Relaxed surfaces of SiSeO4 (P21)

Miller indices refer to the conventional cell with roughly a = 4.9 Å, b = 5.0 Å, c = 7.2 Å, beta = 103.4°. A slab's termination, or an adsorbate's site, needn't be the most stable one. Unless it was free, the lattice is the bulk crystal's, which may come from another functional.

A (001) slab (16 O, 4 Se and 4 Si atoms), relaxed in r2SCAN+rVV10:
24
Lattice="4.9172 0 0 0 4.9786 0 0 0 27.1496" pbc="T T F"
O 0.483 0.743 7.107
Se 0.515 2.336 7.27
O 3.807 2.801 7.862
O 1.354 2.586 8.844
Si 2.945 2.414 9.202
O 3.313 0.917 9.647
O 3.236 3.41 10.428
Si 3.582 4.912 10.894
O 0.226 0.095 11.323
O 2.629 0.359 12.152
Se 1.177 4.439 12.711
O 4.023 2.923 13.216
O 0.777 0.434 13.933
Se 3.624 1.949 14.438
O 2.172 2.848 14.997
O 4.575 2.584 15.827
Si 1.218 2.422 16.256
O 1.565 0.921 16.721
O 1.488 3.407 17.502
Si 1.855 4.903 17.948
O 3.447 0.097 18.306
O 0.994 0.311 19.287
Se 4.285 4.826 19.879
O 4.317 3.232 20.042

A (001) slab (16 O, 4 Se and 4 Si atoms), relaxed in r2SCAN+rVV10:
24
Lattice="4.9172 0 0 0 4.9786 0 0 0 28.6971" pbc="T T F"
Se 0.541 2.859 8.095
O 0.722 4.45 8.094
O 3.755 2.645 8.621
O 1.324 2.331 9.622
Si 2.929 2.25 9.976
O 3.316 0.762 10.43
O 3.222 3.255 11.196
Si 3.577 4.751 11.672
O 0.222 4.901 12.101
O 2.624 0.194 12.932
Se 1.174 4.268 13.49
O 4.029 2.751 13.984
O 0.772 0.262 14.713
Se 3.627 1.779 15.207
O 2.177 2.684 15.765
O 4.579 2.411 16.596
Si 1.224 2.262 17.026
O 1.579 0.765 17.501
O 1.485 3.252 18.268
Si 1.872 4.739 18.721
O 3.477 4.82 19.075
O 1.046 0.156 20.076
Se 4.26 0.37 20.602
O 4.079 1.961 20.603
